Relaxed point defects in InTa3O9 (P21/m)

Each is one defect in a periodic cell, named by the atoms that it adds and removes. Nearby atoms may have rearranged, and its site needn't be the most stable one. Unless it was free, the lattice is the bulk crystal's, which may come from another functional.

Mn in place of one In atom (In7MnO72Ta24, charge -2, atomic moments summing to 3.9 μB), relaxed in HSE06:
104
Lattice="-0.3054 7.3931 8.2737 0.3054 7.3931 -8.2737 -10.2526 7.3931 -0.0216" pbc="T T T"
Ta -4.806 11.091 -8.259
O -8.321 14.359 -7.293
O -0.563 7.878 -6.598
O -5.628 10.601 -6.497
Ta -7.344 11.148 -5.774
Ta -7.392 14.755 -5.76
Ta -2.172 7.361 -5.748
Ta -2.176 11.122 -5.749
O -2.896 9.242 -5.642
O -6.595 12.952 -5.418
In -4.832 9.234 -4.668
Mn -9.916 16.636 -4.463
O -3.656 6.998 -4.374
O -8.737 11.498 -4.373
O -3.655 11.489 -4.372
O -8.763 14.35 -4.362
O -1.187 7.779 -3.92
O -6.255 10.729 -3.92
O -1.187 10.709 -3.92
O -6.303 15.188 -3.926
In -5.146 12.922 -3.732
In -0.007 5.542 -3.617
O -8.318 9.239 -2.854
O -3.378 9.241 -2.92
O -8.419 16.631 -2.871
O -1.953 5.554 -2.624
O -7.004 12.948 -2.638
O -1.953 12.929 -2.624
Ta -2.621 7.45 -2.544
Ta -2.623 11.031 -2.544
Ta -7.692 11.051 -2.527
Ta -7.706 14.844 -2.524
O -4.287 6.906 -1.753
O -9.403 11.589 -1.838
O -4.288 11.576 -1.752
O -9.404 14.276 -1.817
O -4.302 14.268 -1.761
O -9.404 18.988 -1.818
O -1.639 3.257 -1.041
O -6.778 7.796 -0.978
O -1.636 7.839 -1.041
O -1.636 10.642 -1.043
O -6.778 10.684 -0.978
O -6.767 15.206 -0.992
O -6.767 18.056 -0.993
O -9.679 9.241 -0.277
O -4.58 9.239 -0.169
O -9.685 16.633 -0.239
O -4.577 16.632 -0.195
Ta -0.003 3.683 -0.027
Ta -5.129 7.384 0.012
Ta -0.011 7.397 -0.026
Ta -5.126 11.088 0.01
Ta -0.01 11.082 -0.026
Ta -5.113 14.774 0.017
O -0.527 5.539 0.112
O -0.526 12.942 0.113
O -5.682 5.539 0.194
O -5.681 12.94 0.196
O -3.48 4.125 1.021
O -3.517 6.936 1.035
O -8.626 11.514 0.982
O -3.516 11.547 1.034
O -8.633 14.363 0.994
O -3.479 14.358 1.022
O -8.631 18.902 0.995
O -0.87 3.212 1.676
O -0.907 7.856 1.673
O -0.908 10.627 1.674
O -5.987 7.899 1.772
O -5.985 10.579 1.772
O -5.935 15.27 1.777
Ta -2.516 7.329 2.528
Ta -7.694 11.116 2.513
Ta -2.518 11.154 2.528
Ta -7.653 14.722 2.501
O -8.326 9.238 2.641
O -3.19 9.242 2.646
O -8.159 16.632 2.606
O -1.764 5.537 2.891
O -6.901 12.918 2.855
O -1.763 12.947 2.892
In -5.142 9.236 3.601
In -10.228 16.636 3.721
O -4.004 6.992 3.902
O -9.068 11.516 3.912
O -4.001 11.496 3.903
O -9.044 14.369 3.9
O -6.607 10.681 4.347
O -1.532 7.703 4.362
O -1.53 10.783 4.363
O -6.562 15.138 4.354
In -5.451 12.956 4.544
In -0.313 5.537 4.656
O -3.671 9.241 5.359
O -7.31 12.923 5.636
Ta -2.947 7.437 5.748
Ta -8.011 11.026 5.748
Ta -2.949 11.044 5.747
Ta -7.999 14.82 5.748
O -9.709 14.283 6.437
O -4.608 11.605 6.514
O -1.944 7.832 7.233
Ta -0.308 7.403 8.246
